Relaxed structures: P212121 Rb2S5(001) on I-42d CuInSe2(110)

3 cells of Rb2S5(001) on 3 of CuInSe2(110), with [010] along [1-11]; the film is strained by +4.2% and +1.9% in the plane and −2.0% along its normal. The learned potential PET-MAD placed the film on the substrate, for up to three pairs of terminations. DFT then relaxed up to 6 Å on each side of the interface, with the rest of the substrate held and the rest of the film rigid, and the same atoms of each slab alone.

The interface (33 Cu, 33 In, 36 Rb, 90 S and 66 Se atoms), relaxed in r2SCAN+rVV10:
258
Lattice="7.1032 0 0 -0.067 20.0671 0 0 0 60.48" pbc="T T F"
Se 2.552 0.927 6.688
Se 0.162 7.616 6.688
Se 4.876 14.305 6.688
Se 4.715 4.078 6.854
Se 2.325 10.767 6.854
Se 7.038 17.456 6.854
Cu 2.667 3.074 7.576
In 5.195 6.515 7.559
Cu 0.277 9.763 7.576
In 2.805 13.204 7.559
Cu 4.99 16.452 7.576
In 0.415 19.893 7.559
Cu 3.309 0.126 8.797
Cu 0.919 6.815 8.797
Cu 5.632 13.504 8.797
Se 1.193 4.343 8.9
Se 5.906 11.032 8.9
Se 3.516 17.721 8.9
In 5.916 3.265 9.001
In 3.526 9.954 9.001
In 1.136 16.643 9.001
Se 5.732 0.689 9.132
Se 3.342 7.378 9.132
Se 0.952 14.067 9.132
Se 2.285 0.762 10.9
Se 6.998 7.451 10.9
Se 4.608 14.14 10.9
In 2.359 3.377 11.024
Cu 4.705 6.684 11.007
In -0.031 10.066 11.024
Cu 2.314 13.372 11.007
In 4.682 16.756 11.024
Cu 7.028 20.061 11.007
Se 4.801 4.273 11.158
Se 2.411 10.962 11.158
Se 0.021 17.651 11.158
Se 5.988 0.937 12.948
Se 3.598 7.626 12.948
Se 1.207 14.315 12.948
In 3.552 0 13.072
Cu 5.908 3.345 13.072
In 1.161 6.689 13.072
Cu 3.518 10.034 13.072
In 5.875 13.378 13.072
Cu 1.128 16.723 13.072
Se 1.099 4.08 13.195
Se 5.812 10.769 13.195
Se 3.422 17.458 13.195
Se 4.65 4.08 14.994
Se 2.26 10.769 14.994
Se 6.973 17.458 14.994
In 0 0 15.118
Cu 2.357 3.345 15.118
In 4.713 6.689 15.118
Cu -0.034 10.034 15.118
In 2.323 13.378 15.118
Cu 4.68 16.723 15.118
Se 2.436 0.937 15.241
Se 0.046 7.626 15.241
Se 4.759 14.315 15.241
Se 1.241 4.282 17.04
Se 5.954 10.971 17.04
Se 3.564 17.66 17.04
Cu 3.552 0 17.163
In 5.908 3.345 17.163
Cu 1.161 6.689 17.163
In 3.518 10.034 17.163
Cu 5.875 13.378 17.163
In 1.128 16.723 17.163
Se 5.845 0.735 17.287
Se 3.455 7.424 17.287
Se 1.065 14.113 17.287
Se 2.294 0.735 19.085
Se 7.007 7.424 19.085
Se 4.617 14.113 19.085
Cu 0 0 19.209
In 2.357 3.345 19.209
Cu 4.713 6.689 19.209
In -0.034 10.034 19.209
Cu 2.323 13.378 19.209
In 4.68 16.723 19.209
Se 4.793 4.282 19.332
Se 2.403 10.971 19.332
Se 0.012 17.66 19.332
Se 5.988 0.937 21.131
Se 3.598 7.626 21.131
Se 1.207 14.315 21.131
In 3.552 0 21.255
Cu 5.908 3.345 21.255
In 1.161 6.689 21.255
Cu 3.518 10.034 21.255
In 5.875 13.378 21.255
Cu 1.128 16.723 21.255
Se 1.099 4.08 21.378
Se 5.812 10.769 21.378
Se 3.422 17.458 21.378
Se 6.984 17.484 23.127
Se 4.603 4.088 23.151
Se 2.273 10.74 23.194
In 7.078 0.033 23.326
Cu 2.318 3.336 23.315
In 4.707 6.695 23.299
In 2.306 13.334 23.274
Cu 4.719 16.676 23.277
Se 2.426 0.936 23.429
Se 0.023 7.669 23.39
Cu 7.035 10.106 23.381
Se 4.743 14.272 23.454
Se 3.619 17.811 25.099
Se 1.117 4.254 25.182
In 1.288 16.696 25.175
Cu 1.053 6.669 25.294
In 5.763 3.375 25.378
Se 3.38 7.455 25.426
In 3.58 10.066 25.364
Se 6.016 11.002 25.393
Se 0.955 14.114 25.379
Cu 3.414 0.151 25.475
Se 5.802 0.758 25.502
Cu 5.678 13.435 25.571
In 5.112 16.462 26.686
Cu 5.08 6.548 26.758
Cu 2.625 13.236 26.751
Cu 0.392 19.907 26.768
In 2.185 3.184 27.281
Se 0.207 17.606 27.33
Se 0.102 7.219 27.384
In 0.19 9.761 27.371
Se 4.559 4.321 27.48
Se 2.497 10.999 27.546
Se 2.477 0.646 27.587
Se 4.573 14.177 27.564
S 0.929 3.031 29.581
S 5.51 18.979 29.875
Rb 4.548 2.121 30.046
S 6.951 9.537 29.99
S 6.042 12.714 30.027
S 6.236 5.933 30.142
Rb 3.45 8.737 30.053
Rb 3.158 15.75 30.408
S 0.731 4.741 30.728
S 6.685 15.958 30.683
S 0.323 11.38 30.788
S -0.026 17.959 30.751
S 4.237 12.458 31.037
S 4.438 5.59 31.168
S 3.967 19.118 31.297
S 4.375 6.835 32.816
S 4.28 13.504 32.809
S 4.664 0.23 32.862
Rb 1.117 0.337 32.875
Rb 0.885 7.106 32.97
Rb 0.806 13.822 32.984
Rb 5.548 10.408 33.481
Rb 5.58 17.109 33.602
S 2.077 3.457 33.667
Rb 5.671 3.755 33.66
S 2.04 10.138 33.661
S 2.089 16.887 33.692
S 2.397 2.388 35.388
S 2.374 9.077 35.388
S 2.352 15.766 35.388
S 6.305 1.312 35.848
S 6.282 8.001 35.848
S 6.26 14.69 35.848
S 6.842 6.025 35.901
S 6.819 12.714 35.901
S 6.797 19.403 35.901
Rb 3.263 5.722 36.014
Rb 3.241 12.411 36.014
Rb 3.218 19.1 36.014
S 0.732 2.502 36.631
S 0.71 9.191 36.631
S 0.688 15.88 36.631
S 4.206 3.318 38.506
S 4.184 10.007 38.506
S 4.162 16.696 38.506
Rb 6.853 0.053 39.068
Rb 6.831 6.742 39.068
Rb 6.809 13.431 39.068
S 3.294 6.556 39.163
S 3.272 13.245 39.163
S 3.249 19.934 39.163
S 2.717 4.596 39.27
S 2.695 11.285 39.27
S 2.672 17.974 39.27
S 5.924 3.357 39.671
S 5.902 10.046 39.671
S 5.879 16.735 39.671
S 5.716 2.271 41.393
S 5.693 8.96 41.393
S 5.671 15.649 41.393
Rb 2.109 2.117 41.538
Rb 2.087 8.806 41.538
Rb 2.064 15.495 41.538
Rb 4.483 5.447 42.102
Rb 4.46 12.136 42.102
Rb 4.438 18.825 42.102
S 0.951 5.667 42.27
S 0.929 12.356 42.27
S 0.907 19.045 42.27
S 0.64 0.092 43.958
S 0.618 6.781 43.958
S 0.595 13.47 43.958
S 3.839 1.167 44.41
S 3.816 7.856 44.41
S 3.794 14.545 44.41
S 3.296 3.147 44.467
S 3.273 9.836 44.467
S 3.251 16.525 44.467
Rb 6.877 3.452 44.583
Rb 6.855 10.141 44.583
Rb 6.832 16.83 44.583
S 2.289 6.682 45.206
S 2.267 13.371 45.206
S 2.244 20.06 45.206
S 5.912 5.86 47.064
S 5.889 12.549 47.064
S 5.867 19.238 47.064
Rb 3.306 2.438 47.639
Rb 3.283 9.127 47.639
Rb 3.261 15.816 47.639
S 6.844 2.621 47.728
S 6.822 9.31 47.728
S 6.8 16 47.728
S 0.302 4.585 47.834
S 0.279 11.274 47.834
S 0.257 17.963 47.834
S 4.205 5.822 48.247
S 4.183 12.511 48.247
S 4.161 19.2 48.247
S 4.461 0.22 49.972
S 4.439 6.909 49.972
S 4.416 13.598 49.972
Rb 0.904 0.367 50.093
Rb 0.882 7.056 50.093
Rb 0.859 13.745 50.093
Rb 5.686 3.712 50.7
Rb 5.663 10.402 50.7
Rb 5.641 17.091 50.7
S 2.155 3.573 50.809
S 2.132 10.262 50.809
S 2.11 16.951 50.809
S 2.503 2.429 52.468
S 2.481 9.118 52.468
S 2.458 15.807 52.468
S 6.424 1.261 52.975
S 6.402 7.95 52.975
S 6.38 14.639 52.975
Rb 3.183 5.81 53.137
S 6.811 5.958 53.145
Rb 3.161 12.499 53.137
S 6.788 12.647 53.145
Rb 3.139 19.189 53.137
S 6.766 19.336 53.145
S 0.852 2.418 53.767
S 0.83 9.107 53.767
S 0.807 15.796 53.767

The strained slab of P212121 Rb2S5(001) alone (36 Rb and 90 S atoms), relaxed in r2SCAN+rVV10:
126
Lattice="7.1032 0 0 -0.067 20.0671 0 0 0 38.4" pbc="T T F"
S 5.884 5.824 7.287
S 5.861 12.514 7.287
S 5.839 19.203 7.287
Rb 3.338 2.456 7.884
S 6.828 2.605 7.883
Rb 3.316 9.145 7.884
S 6.805 9.294 7.883
Rb 3.294 15.834 7.884
S 6.783 15.983 7.883
S 0.212 4.58 8.11
S 0.19 11.269 8.11
S 0.168 17.958 8.11
S 4.154 5.81 8.466
S 4.132 12.499 8.466
S 4.11 19.188 8.466
S 4.412 0.2 10.198
S 4.389 6.889 10.198
S 4.367 13.578 10.198
Rb 0.865 0.394 10.305
Rb 0.842 7.083 10.305
Rb 0.82 13.772 10.305
Rb 5.648 3.724 10.903
Rb 5.625 10.413 10.903
Rb 5.603 17.102 10.903
S 2.098 3.494 11.046
S 2.076 10.183 11.046
S 2.053 16.872 11.046
S 2.382 2.382 12.749
S 2.36 9.071 12.749
S 2.337 15.76 12.749
S 6.29 1.306 13.209
S 6.267 7.995 13.209
S 6.245 14.684 13.209
S 6.827 6.019 13.261
S 6.805 12.708 13.261
S 6.782 19.397 13.261
Rb 3.248 5.715 13.374
Rb 3.226 12.405 13.374
Rb 3.204 19.094 13.374
S 0.718 2.496 13.992
S 0.695 9.185 13.992
S 0.673 15.874 13.992
S 4.192 3.312 15.866
S 4.169 10.001 15.866
S 4.147 16.69 15.866
Rb 6.839 0.047 16.428
Rb 6.816 6.736 16.428
Rb 6.794 13.425 16.428
S 3.279 6.55 16.524
S 3.257 13.239 16.524
S 3.235 19.928 16.524
S 2.703 4.59 16.631
S 2.68 11.279 16.631
S 2.658 17.968 16.631
S 5.909 3.351 17.031
S 5.887 10.04 17.031
S 5.865 16.729 17.031
S 5.701 2.265 18.753
S 5.679 8.954 18.753
S 5.656 15.643 18.753
Rb 2.094 2.111 18.899
Rb 2.072 8.8 18.899
Rb 2.05 15.489 18.899
Rb 4.468 5.44 19.463
Rb 4.446 12.129 19.463
Rb 4.423 18.818 19.463
S 0.937 5.661 19.631
S 0.914 12.35 19.631
S 0.892 19.039 19.631
S 0.625 0.086 21.319
S 0.603 6.775 21.319
S 0.581 13.464 21.319
S 3.824 1.161 21.771
S 3.281 3.141 21.828
S 3.802 7.85 21.771
S 3.259 9.83 21.828
S 3.779 14.539 21.771
S 3.236 16.519 21.828
Rb 6.862 3.446 21.943
Rb 6.84 10.135 21.943
Rb 6.818 16.824 21.943
S 2.274 6.676 22.567
S 2.252 13.365 22.567
S 2.23 20.054 22.567
S 5.897 5.854 24.425
S 5.875 12.543 24.425
S 5.852 19.232 24.425
Rb 3.291 2.432 25
Rb 3.269 9.121 25
Rb 3.246 15.81 25
S 6.83 2.615 25.088
S 6.807 9.304 25.088
S 6.785 15.993 25.088
S 0.287 4.579 25.194
S 0.265 11.268 25.194
S 0.242 17.957 25.194
S 4.191 5.815 25.607
S 4.168 12.505 25.607
S 4.146 19.194 25.607
S 4.446 0.213 27.333
S 4.424 6.902 27.333
S 4.402 13.591 27.333
Rb 0.889 0.361 27.453
Rb 0.867 7.05 27.453
Rb 0.845 13.739 27.453
Rb 5.671 3.706 28.061
Rb 5.649 10.396 28.061
Rb 5.626 17.084 28.061
S 2.14 3.567 28.169
S 2.118 10.256 28.169
S 2.095 16.945 28.169
S 2.488 2.423 29.828
S 2.466 9.112 29.828
S 2.444 15.801 29.828
S 6.409 1.255 30.336
S 6.387 7.944 30.336
S 6.365 14.633 30.336
Rb 3.169 5.804 30.497
S 6.796 5.952 30.506
Rb 3.147 12.493 30.497
S 6.774 12.641 30.506
Rb 3.124 19.182 30.497
S 6.751 19.33 30.506
S 0.837 2.412 31.127
S 0.815 9.101 31.127
S 0.793 15.79 31.127
